Relaxed structures: Ir3Ba on amorphous Al2O3

The learned potential PET-MAD made the oxide and the electrode by melting and quenching. DFT then relaxed the atoms toward forces of 0.1 eV/Å.

A periodic stack of oxide and electrode (Al58Ba12Ir34O87), relaxed in r2SCAN:
191
Lattice="10.5 0 0 0 10.5 0 0 0 27.4037" pbc="T T T"
Al 2.914 6.01 0.095
O 6.277 3.378 0.319
Al 0.489 0.569 0.362
O 3.58 4.224 0.429
O 9.067 4.548 0.461
O 6.35 5.852 0.485
O 4.141 1.365 0.662
Al 5.902 1.708 0.669
O 1.819 9.898 0.81
Al 3.66 10.121 0.848
Al 2.956 2.66 0.874
O 1.214 6.037 0.97
Al 1.178 7.975 1.001
Al 7.374 4.549 1.125
Al 5.796 7.527 1.05
O 9.848 8.213 1.242
O 4.091 6.809 1.387
Al 10.251 5.304 1.556
O 5.086 9.432 1.7
O 10.32 1.186 1.891
O 6.316 1.363 2.357
O 9.076 6.202 2.547
O 6.769 7.582 2.536
O 2.478 2.503 2.595
O 1.998 7.921 2.646
O 8.199 9.752 2.615
O 0.338 4.126 2.727
Al 0.7 2.408 2.833
O 7.468 4.077 2.836
Al 8.613 7.976 2.757
Al 6.414 10.082 2.802
Al 3.368 6.735 3.015
Al 9.399 0.433 3.383
O 2.785 5.146 3.571
Al 6.772 2.62 3.68
Al 8.206 5.423 3.921
Al 3.238 3.451 3.982
Al 1.206 8.428 4.111
O 8.082 1.418 4.164
O 0.135 1.583 4.257
O 4.923 2.885 4.309
Al 0.949 4.996 4.256
Al 6.238 7.524 4.264
O 10.304 9.494 4.282
O 4.37 7.359 4.402
O 6.138 9.393 4.446
O 8.238 7.489 4.559
O 6.536 5.764 4.717
O 1.025 6.762 4.811
O 9.652 4.918 4.863
O 1.707 3.495 5.116
O 2.378 9.206 5.17
O 7.204 3.282 5.482
Al 0.638 2.158 5.821
Al 3.589 8.048 5.894
Al 8.131 1.706 5.963
Al 5.185 2.429 6.106
Al 10.291 9.851 6.136
Al 2.923 0.133 6.22
Al 6.568 4.8 6.201
Al 6.114 9.814 6.196
O 6.375 1.076 6.408
O 3.597 1.719 6.425
Al 8.354 7.488 6.362
O 8.884 0.216 6.536
O 1.161 0.548 6.532
O 9.638 2.805 6.599
Al 9.507 4.585 6.592
Al 0.981 6.86 6.616
O 4.362 9.516 6.61
O 10.089 8.104 6.755
O 8.056 5.674 6.916
O 7.003 8.45 6.901
O 5.245 3.996 7.017
O 2.638 7.152 7.038
O 0.385 5.376 7.324
Ba 3.055 3.818 8.525
Ba 8.153 9.973 9.822
Ba 0.053 6.341 9.955
Ba 5.867 6.38 10.086
Ba 2.775 9.96 10.613
Ir 3.318 2.785 11.62
Ir 8.568 7.595 11.893
Ba 0.167 2.652 11.987
Ir 3.14 5.17 12.164
Ir 6.395 8.686 12.187
Ir 0.084 9.048 12.172
Ir 4.013 7.71 12.321
Ir 1.298 6.837 12.624
Ba 6.263 2.123 12.752
Ir 9.473 5.496 12.964
Ir 8.444 10.173 13.268
Ir 2.935 1.025 13.415
Ba 6.198 5.912 13.816
Ir 2.214 8.993 13.766
Ir 4.755 9.784 13.797
Ir 0.39 0.302 13.995
Ir 3.367 3.537 14.194
Ir 1.055 4.832 14.3
Ir 3.039 6.491 14.491
Ir 8.876 1.428 15.021
Ir 8.894 3.969 15.076
Ba 9.704 7.78 15.068
Ir 0.591 2.538 15.38
Ir 6.922 10.316 15.418
Ir 4.696 1.422 15.56
Ir 2.256 0.182 15.879
Ir 6.871 2.631 15.965
Ir 4.782 4.095 16.219
Ir 4.701 9.217 16.2
Ir 2.397 8.206 16.484
Ir 2.703 2.673 16.615
Ir 7.037 5.269 16.566
Ir 4.675 6.683 16.581
Ir 6.909 7.994 16.642
Ir 10.428 4.992 16.712
Ir 2.461 5.223 16.657
Ir 8.791 6.678 17.798
Ir 0.836 6.96 17.927
Ba 10.144 10.108 17.861
Ba 4.164 0.616 18.686
Ba 8.223 3.562 18.935
O 3.852 8.84 20.143
O 1.536 0.151 20.197
O 10.406 2.592 20.415
Al 0.718 6.712 20.358
O 9.488 10.111 20.573
O 6.525 6.749 20.683
Al 4.982 7.697 20.848
Al 0.107 0.93 20.897
O 6.291 3.42 20.942
O 1.51 5.208 20.945
Al 2.393 9.338 20.949
O 4.295 5.999 21.118
O 9.607 7.091 21.283
Al 0.746 3.685 21.497
Al 5.832 5.061 21.522
O 1.73 7.78 21.581
Al 9.525 8.846 21.741
Al 3.096 4.897 21.831
Al 7.885 6.865 21.766
O 2.43 3.189 22.032
O 7.175 0.777 22.18
O 5.366 8.926 22.194
Al 6.108 2.295 22.34
O 7.968 8.473 22.547
O 2.582 10.186 22.585
O 10.278 1.172 22.71
O 7.195 5.539 22.732
O 4.756 4.142 22.832
O 10.332 4.236 22.843
O 4.643 1.34 22.958
Al 6.838 9.723 23.058
Al 8.547 1.418 23.211
Al 2.151 7.263 23.25
O 0.004 9.195 23.161
Al 4.226 9.793 23.275
Al 3.267 2.377 23.365
O 2.927 5.717 23.427
O 7.469 2.852 23.494
Al 1.086 0.118 23.607
Al 7.351 4.497 24.152
Al 10.476 5.195 24.22
O 0.665 6.842 24.188
O 3.28 8.351 24.157
O 1.882 1.557 24.312
O 8.221 0.186 24.452
Al 4.198 4.902 24.476
O 5.68 9.766 24.469
Al 10.423 8.384 24.728
O 3.328 3.382 24.91
O 8.829 4.998 24.997
O 5.916 4.593 25.197
O 1.192 9.612 25.254
Al 1.773 2.805 25.558
O 0.655 4.189 25.622
O 9.238 7.93 25.828
Al 2.708 8.798 25.765
O 9.085 2.34 26.05
Al 8.314 0.844 26.066
O 4.006 5.841 26.072
Al 5.857 9.676 26.201
Al 9.484 3.953 26.258
O 4.106 9.549 26.608
O 6.648 0.695 26.804
Al 5.263 4.753 26.895
O 2.175 7.629 26.935
O 9.433 10.387 27.086
O 1.569 2.051 27.223
O 6.864 8.539 27.23
Al 8.762 8.7 27.254

A periodic stack of oxide and electrode (Al58Ba12Ir34O87), relaxed in r2SCAN:
191
Lattice="10.5 0 0 0 10.5 0 0 0 27.3615" pbc="T T T"
O 5.918 0.046 0.039
O 6.798 4.296 0.085
O 4.016 5.503 0.075
Al 5.872 8.854 0.273
O 0.529 1.845 0.487
Al 5.14 4.188 0.454
O 7.579 8.34 0.623
Al 0.69 3.6 0.674
Al 5.67 1.448 0.946
Al 2.488 5.472 1.008
O 0.513 9.815 1.046
Al 7.968 3.734 1.231
O 4.46 8.527 1.214
O 7.351 2.003 1.48
O 9.721 4.113 1.474
O 2.244 3.811 1.619
O 1.825 6.925 1.726
Al 0.362 8.098 1.759
Al 0.716 0.804 2
O 4.864 4.156 2.239
O 9.34 7.135 2.372
Al 7.727 7.881 2.424
O 4.702 1.525 2.452
O 6.158 6.969 2.504
O 7.729 4.785 2.617
Al 8.052 0.872 2.661
O 2.284 1.144 2.732
Al 3.348 2.898 2.707
Al 4.628 7.86 2.776
O 9.76 1.016 2.934
O 7.545 9.662 2.926
Al 6.079 5.246 2.982
Al 9.484 5.378 3.005
Al 3.749 0.371 3.408
O 0.702 5.521 3.621
O 3.74 6.534 3.551
Al 1.912 6.843 3.571
O 0.941 8.409 3.555
O 4.335 9.252 3.895
O 7.705 1.471 4.294
O 2.919 3.346 4.398
O 7.609 7.664 4.512
O 6.232 5.221 4.697
Al 7.736 9.352 4.712
O 9.13 5.332 4.815
Al 9.443 1.167 4.951
O 3.923 1.014 5.052
O 0.326 2.077 5.135
O 9.362 9.87 5.077
Al 0.327 8.829 5.246
Al 7.695 6.139 5.348
Al 0.363 5.885 5.427
Al 3.797 6.266 5.444
O 2.102 6.675 5.38
Al 3.994 2.8 5.736
Al 1.464 3.174 5.657
Al 4.78 9.215 5.722
O 6.415 10.054 5.712
Al 6.856 1.321 5.832
O 4.858 7.507 6.049
O 10.247 7.41 6.121
O 1.413 9.911 6.09
O 5.781 2.7 6.196
Al 5.944 4.526 6.279
O 4.196 4.673 6.26
Al 2.745 0.463 6.36
O 0.839 4.549 6.46
O 8.414 1.321 6.652
O 2.625 2.239 6.801
O 7.19 5.527 6.97
O 3.922 9.895 7.105
Al 8.834 0.982 8.345
Ba 9.465 5.026 8.256
Ba 6.127 8.29 8.743
Ba 1.706 8.611 8.692
Ba 2.054 2.962 9.859
Ba 6.216 3.318 10.102
Ir 9.443 2.25 10.191
Ir 8.2 10.424 10.461
Ir 0.45 6.441 10.811
Ir 0.301 0.178 11.14
Ir 8.097 6.345 11.061
Ir 2.951 6.321 11.248
Ir 5.583 6.254 11.209
Ir 9.551 4.38 11.445
Ir 9.528 8.484 11.363
Ir 5.659 0.099 11.49
Ir 4.215 8.548 11.588
Ir 3.04 0.287 11.899
Ir 6.916 8.41 12.035
Ir 1.658 8.6 12.029
Ir 7.681 1.792 12.261
Ir 10.429 2.315 12.585
Ir 3.962 4.31 12.569
Ir 1.405 4.679 12.648
Ir 5.006 2.035 12.867
Ir 9.94 6.514 13.183
Ir 2.461 2.376 13.28
Ir 4.497 6.766 13.411
Ir 0.816 10.465 13.661
Ba 7.224 4.648 13.795
Ir 6.779 10.431 13.8
Ir 8.847 8.868 13.93
Ir 9.045 0.99 14.309
Ir 6.489 7.932 14.625
Ir 2.406 6.416 14.712
Ir 0.772 8.19 14.717
Ba 3.769 9.834 14.957
Ir 0.516 2.438 15.108
Ir 0.394 4.883 15.074
Ir 9.212 6.777 15.619
Ba 3.799 3.648 15.878
Ir 4.672 6.669 15.901
Ir 7.035 6.258 16.583
Ba 9.688 9.994 16.838
Ba 8.892 3.677 17.393
Ba 1.219 6.594 17.771
Ba 6.416 7.745 19.017
O 4.003 7.933 20.074
O 5.537 10.459 20.11
O 8.926 3.26 20.174
O 2.22 5.374 20.235
O 1.279 8.009 20.238
Al 2.67 6.986 20.688
O 0.969 2.584 20.801
O 6.152 2.957 20.79
Al 4.249 9.509 20.788
O 2.679 10.439 20.811
O 10.373 0.227 20.946
Al 7.625 4.04 20.941
Al 9.125 6.861 20.918
O 7.496 5.87 20.971
Al 1.153 9.507 21.039
Al 6.351 1.156 21.058
O 8.431 8.504 21.08
Al 9.762 2.056 21.179
O 3.356 2.872 21.218
Al 1.899 4.038 21.237
O 8.074 1.013 21.302
Al 2.249 1.511 21.448
Al 4.804 3.659 21.721
O 4.89 5.382 21.735
Al 8.889 10.013 21.749
Al 6.432 5.779 22.426
O 2.583 7.045 22.512
O 4.613 9.021 22.451
O 5.626 0.995 22.679
O 9.8 6.652 22.656
O 7.363 4.194 22.782
O 0.902 9.087 22.76
O 9.875 2.695 22.933
O 1.69 1.17 23.095
O 1.854 4.1 23.072
Al 0.921 7.359 23.098
Al 4.092 7.5 23.398
O 9.218 10.306 23.498
O 4.768 3.498 23.565
O 5.985 7.03 23.563
Al 5.014 10.12 23.833
Al 8.532 3.357 23.887
Al 0.5 10.463 23.916
Al 5.763 2.118 24.039
Al 1.028 2.619 23.99
Al 3.268 4.324 24.189
Al 9.404 6.24 24.391
O 6.685 9.659 24.53
O 7.494 1.982 24.556
O 3.776 5.994 24.65
O 0.596 6.73 24.747
O 3.855 8.885 24.697
Al 8.132 0.255 24.837
O 4.659 1.066 24.927
O 9.142 4.623 24.87
Al 6.729 7.914 24.874
O 0.233 1.444 25.122
O 2.563 3.041 25.242
O 8.392 7.496 25.278
O 0.946 9.533 25.385
Al 2.606 9.292 25.903
Al 3.514 1.758 26.085
Al 4.097 6.789 26.221
O 5.639 7.661 26.254
O 9.028 10.195 26.291
Al 0.993 6.755 26.442
O 2.555 7.615 26.543
Al 0.462 0.404 26.638
O 2.573 0.398 26.646
Al 8.884 8.478 26.787
O 1.224 5.12 27.118
O 4.608 2.562 27.291
O 10.296 7.618 27.351

A periodic stack of oxide and electrode (Al58Ba12Ir34O87), relaxed in r2SCAN:
191
Lattice="10.5 0 0 0 10.5 0 0 0 27.2819" pbc="T T T"
O 7.501 9.749 0.019
Al 3.348 1.298 0.208
O 4.19 2.875 0.183
O 5.274 7.563 0.414
Al 9.024 5.393 0.517
O 4.577 10.401 0.549
O 0.795 9.646 0.648
Al 9.402 9.674 0.576
O 8.462 3.655 0.744
Al 5.771 3.273 0.816
Al 1.908 5.67 0.801
Al 3.807 8.67 0.764
Al 6.277 0.065 0.981
O 9.442 0.878 0.98
O 6.701 1.793 1.04
O 7.815 6.426 1.059
O 0.17 5.294 1.161
O 2.473 7.246 1.337
Al 0.84 0.896 1.391
Al 6.196 6.464 1.567
O 5.38 4.821 1.746
Al 8.498 2.15 1.791
O 2.686 1.363 2.001
O 9.215 8.684 2.019
O 2.295 4.643 2.272
O 0.053 2.511 2.411
Al 0.549 4.218 2.625
O 3.715 9.013 2.556
O 6.503 9.745 2.588
Al 3.962 4.833 2.915
Al 7.757 8.507 3.028
O 0.548 0.066 3.115
Al 2.777 7.606 3.051
O 6.564 7.186 3.171
Al 10.416 8.945 3.349
O 7.799 2.035 3.38
Al 3.369 1.953 3.53
O 4.022 6.459 3.54
Al 4.974 9.676 3.616
O 4.811 0.92 3.899
O 1.242 7.848 3.945
Al 0.358 1.6 3.953
O 4.23 3.482 3.96
O 10.275 4.515 4.111
Al 6.534 1.482 4.444
O 8.96 8.619 4.378
O 1.871 2.395 4.484
Al 5.552 7.002 4.662
O 4.885 8.602 4.971
O 7.066 0.055 5.331
O 9.977 1.134 5.349
O 5.446 5.488 5.525
Al 1.919 3.82 5.738
Al 9.696 4.784 5.732
O 1.968 5.563 5.651
Al 1.122 7.071 5.663
O 6.167 2.558 5.782
Al 4.892 3.831 5.863
O 9.918 6.549 5.918
O 7.088 7.266 5.924
Al 8.737 7.856 6.001
Al 8.581 0.291 6.084
O 8.087 4.511 6.372
O 3.356 3.352 6.575
O 0.325 3.54 6.576
Al 6.727 5.717 6.926
O 1.344 8.264 6.891
O 9.155 9.333 6.903
Al 10.28 1.901 6.962
O 8.499 1.739 7.215
Al 7.283 3.08 7.191
O 5.773 4.194 7.522
Ba 5.798 9.171 7.52
O 0.607 0.64 7.812
Al 0.337 9.277 7.977
Ba 3.804 2.1 8.82
Ba 2.357 6.315 9.025
Ir 6.915 6.581 9.259
Ir 6.639 4.054 9.483
Ir 9.239 7.639 9.534
Ir 9.062 5.08 9.946
Ba 0.346 1.241 10.378
Ir 1.109 8.82 10.512
Ir 7.165 8.86 10.535
Ir 4.984 7.538 10.725
Ir 5.684 0.459 10.925
Ir 3.571 9.544 11.049
Ir 8.139 2.985 11.13
Ir 5.169 3.362 11.341
Ir 0.16 6.477 11.315
Ir 8.109 0.41 11.757
Ir 2.69 3.538 11.782
Ir 9.4 8.738 11.83
Ir 10.425 3.962 11.861
Ir 3.95 5.671 11.95
Ir 3.766 1.332 12.401
Ir 2.291 7.64 12.488
Ba 7.523 5.649 12.669
Ir 6.41 1.942 13.016
Ir 1.988 10.081 13.02
Ir 1.622 5.363 13.227
Ir 1.233 2.244 13.398
Ir 10.031 0.025 13.485
Ir 9.084 2.455 13.45
Ba 5.945 8.995 13.516
Ir 0.03 7.528 13.827
Ba 4.061 3.64 14.912
Ir 3.63 0.51 14.998
Ir 7.415 3.191 15.153
Ir 1.134 0.486 15.395
Ir 6.152 1.079 15.463
Ir 8.915 1.013 15.611
Ir 9.791 9.036 15.639
Ba 10.454 4.142 15.78
Ba 2.464 8.021 15.783
Ir 5.041 9.525 16.507
Ir 7.529 9.628 16.495
Ba 7.169 6.549 17.099
Ba 0.271 0.269 18.549
Ba 5.963 0.864 18.809
O 8.894 5.612 18.789
O 10.065 2.646 19.777
Al 9.479 4.294 19.829
Al 9.586 6.906 19.818
O 0.149 8.285 19.925
O 3.72 3.59 20.17
O 0.122 5.506 20.496
O 8.442 0.432 20.625
O 2.231 0.928 20.662
O 8.216 7.687 20.717
O 6.085 5.756 20.804
O 8.186 3.7 21.005
Al 9.013 2.027 21.069
Al 2.647 2.557 21.1
Al 4.556 4.801 21.077
O 2.578 8.789 21.449
Al 8.542 9.367 21.418
Al 3.501 10.376 21.407
O 3.241 5.92 21.543
Al 0.864 8.464 21.501
Al 1.494 5.414 21.616
Al 6.753 7.259 21.793
Al 7.019 4.655 21.883
O 1.533 3.709 22.026
O 5.546 3.837 22.347
O 1.049 6.94 22.45
Al 3.388 7.508 22.42
O 5.135 7.756 22.37
O 10.113 9.412 22.365
O 7.194 9.021 22.512
O 3.395 2.273 22.685
O 9.194 2.008 22.852
O 7.466 5.974 22.977
Al 5.575 9.347 23.161
O 3.978 10.132 23.203
Al 4.953 2.53 23.443
Al 2.422 3.493 23.714
O 6.298 1.471 23.767
O 9.872 4.929 23.838
Al 9.969 3.184 24.011
Al 7.977 1.328 24.052
O 2.063 5.235 24.111
Al 0.545 6.309 24.12
O 9.639 7.482 24.128
O 3.067 7.808 24.132
Al 9.971 9.249 24.161
O 1.059 2.507 24.477
Al 8.428 6.226 24.498
O 8.47 10.199 24.556
O 3.995 3.421 24.687
Al 3.58 9.507 24.913
O 5.377 8.998 25.007
O 0.932 9.948 24.963
O 8.628 2.605 25.157
Al 2.858 6.408 25.31
O 4.661 6.03 25.43
O 7.301 7.389 25.403
Al 1.563 1.089 25.458
O 3.264 0.674 25.623
O 1.141 6.984 25.76
Al 7.922 8.99 25.799
Al 5.601 7.419 25.873
O 8.691 5.237 26.032
Al 4.356 4.292 26.156
Al 7.9 3.685 26.315
O 9.624 8.761 26.325
Al 1.075 8.693 26.434
O 6.19 3.968 26.495
O 2.951 8.688 26.477
O 2.836 5.15 26.726
O 1.508 1.583 27.135
